Relaxed point defects in Fe2SiO4 (R-3)

Each is one defect in a periodic cell, named by the atoms that it adds and removes. Nearby atoms may have rearranged, and its site needn't be the most stable one. Unless it was free, the lattice is the bulk crystal's, which may come from another functional.

One interstitial O atom (Fe12O25Si6), relaxed in r2SCAN+U with the lattice free:
43
Lattice="6.723 -4.2057 -3.101 -6.8074 -4.2053 -3.2769 -0.0337 8.3957 -3.1733" pbc="T T T"
O -2.206 -1.427 -7.223
O 2.004 -1.17 -7.172
Si -2.709 0.13 -7.237
Si 1.437 2.458 -7.179
Si 1.067 -2.519 -7.129
O -0.187 2.635 -7.104
O -2.303 0.943 -5.868
O 0.086 -2.542 -5.832
O 1.985 1.729 -5.838
Fe -4.328 3.951 -5.814
O -2.577 -4.292 -5.689
Fe -1.254 -5.734 -5.574
O 4.575 -0.293 -5.601
O -2.365 4.422 -5.572
Fe -2.065 -2.35 -5.482
Fe 2.546 -0.294 -5.465
Fe 5.06 1.671 -5.522
Fe -1.322 2.736 -5.497
O 1.762 -6.723 -5.436
O -4.286 -1.952 -5.403
O -6.447 1.574 -5.437
O 4.764 5.03 -5.262
O 2.09 -4.464 -4.187
O -2.079 6.732 -4.166
Fe 0.933 -2.811 -4.086
O 6.493 -1.452 -4.128
O 2.461 4.199 -4.111
Fe -2.606 0.324 -3.983
Fe 1.143 5.711 -4.001
Fe -5.157 -1.43 -3.924
O -4.629 0.409 -3.889
Fe 1.773 2.313 -3.871
Fe 3.903 -3.836 -3.828
O -2.036 -1.603 -3.655
O 1.871 0.351 -3.69
O -0.143 2.71 -3.744
O 2.726 -1.971 -3.537
Si 2.701 -0.612 -2.643
O -0.034 -2.764 -2.377
O -1.916 1.245 -2.398
Si -1.121 2.658 -2.409
Si -1.652 -2.476 -2.33
O 2.015 -0.843 -1.17
